Relaxed structures: In0.5Ga0.5As/AlAs0.75Sb0.25 on In0.25Al0.75As(001)

Each layer is strained to the substrate's lattice, and an alloy is one quasirandom cell.

Bulk AlAs0.75Sb0.25, strained in its (001) plane (16 Al, 12 As and 4 Sb atoms), relaxed in r2SCAN+rVV10:
32
Lattice="8.1614 0 0 0 8.1614 0 0 0 11.6105" pbc="T T T"
Al 0.111 4.068 0.645
Al 0.024 0.016 0.729
Al 4.057 0.001 0.75
Al 3.964 4.082 0.668
As 2.026 0.017 2.149
As 6.138 0.026 2.142
Sb 6.133 4.067 2.149
As 2.023 4.06 2.154
Al 1.956 6.123 3.493
Al 2.032 2.032 3.577
Al 6.233 6.227 3.621
Al 6.125 1.947 3.701
As 0.049 2.024 5.049
As 4.028 2.021 5.041
As 0.065 6.137 5.053
Sb 4.045 6.132 5.053
Al 0.101 4.075 6.449
Al 0.119 0.004 6.469
Al 3.975 3.974 6.535
Al 3.96 0.1 6.556
As 2.015 0.015 8.017
Sb 6.14 0.014 8.003
As 2.016 4.064 8.013
Sb 6.139 4.065 8.005
Al 2.022 2.025 9.433
Al 2.038 6.136 9.413
Al 6.132 2.039 9.634
Al 6.117 6.121 9.61
As 0.057 2.021 10.914
As 4.021 2.022 10.916
As 0.055 6.141 10.913
As 4.021 6.141 10.915

A superlattice of the two layers (24 Al, 42 As, 12 Ga, 12 In and 6 Sb atoms), relaxed in r2SCAN:
96
Lattice="8.1614 0 0 0 8.1614 0 0 0 35.3013" pbc="T T T"
Ga 8.137 4.085 0.58
Ga 4.078 0.068 0.727
Ga 4.104 4.005 0.66
In 0.004 8.153 0.688
As 2.022 4.06 1.971
As 6.137 4.132 2.06
As 2.14 0.029 2.166
As 6.024 8.094 2.201
In 2.078 6.064 3.643
Ga 6.081 6.072 3.594
In 2.061 2.107 3.697
In 6.112 2.077 3.686
As 8.043 6.111 5.054
As 4.199 6.008 5.177
As 0.003 2.038 5.251
As 4.091 2.155 5.325
Ga 4.128 4.126 6.747
In 4.12 8.12 6.737
In 8.123 4.136 6.754
In 8.117 8.096 6.752
As 2.152 4.194 8.183
As 6.016 4.091 8.301
As 2.043 8.05 8.302
As 6.113 0.002 8.419
In 2.079 2.079 9.728
Ga 6.082 2.086 9.744
Ga 2.086 6.081 9.726
Ga 6.088 6.088 9.734
As 0.002 6.007 11.055
As 8.056 2.163 11.168
As 4.091 6.113 11.177
As 4.188 2.047 11.29
Ga 4.113 4.121 12.635
Ga 8.125 4.127 12.619
Ga 4.134 8.12 12.614
In 8.113 8.128 12.573
As 2.037 4.094 13.958
As 2.132 8.158 13.977
As 6.119 4.202 14.081
As 6.035 8.048 14.151
In 2.077 2.036 15.557
In 6.092 2.063 15.589
In 2.055 6.135 15.584
Ga 6.102 6.107 15.644
As 0.016 2.018 17.137
As 8.085 6.143 17.112
As 4.07 2.034 17.229
As 4.152 6.128 17.154
Al 8.14 0.011 18.54
Al 0.065 4.071 18.45
Al 4.006 4.099 18.534
Al 4.102 8.147 18.591
As 2.018 0.001 19.93
As 2.005 4.075 19.942
As 6.146 0.026 20.014
Sb 6.148 4.064 20.031
Al 1.948 6.125 21.306
Al 2.026 2.03 21.365
Al 6.244 6.23 21.481
Al 6.129 1.942 21.561
As 0.066 2.021 22.876
As 4.01 2.019 22.86
As 0.079 6.137 22.892
Sb 4.034 6.13 22.876
Al 0.124 0.006 24.297
Al 0.106 4.072 24.278
Al 3.95 0.099 24.378
Al 3.968 3.971 24.356
As 2.014 0.014 25.842
Sb 6.138 0.014 25.823
As 2.016 4.064 25.838
Sb 6.136 4.063 25.828
Al 2.02 2.023 27.25
Al 2.034 6.136 27.233
Al 6.119 6.122 27.435
Al 6.135 2.036 27.458
As 0.065 2.021 28.737
As 4.014 2.013 28.725
As 0.061 6.14 28.742
As 4.012 6.147 28.729
Al 0.123 4.064 30.086
Al 3.947 4.078 30.071
Al 0.038 0.019 30.167
Al 4.041 0.003 30.182
As 6.134 0.031 31.543
Sb 6.11 4.062 31.532
As 2.026 0.024 31.622
As 2.041 4.049 31.6
Al 1.963 6.109 32.946
Al 6.215 6.221 32.99
Al 2.053 2.043 33.069
Al 6.106 1.956 33.088
As 8.155 2.096 34.436
As 0.017 6.063 34.415
As 4.087 2.009 34.519
Sb 4.077 6.145 34.485
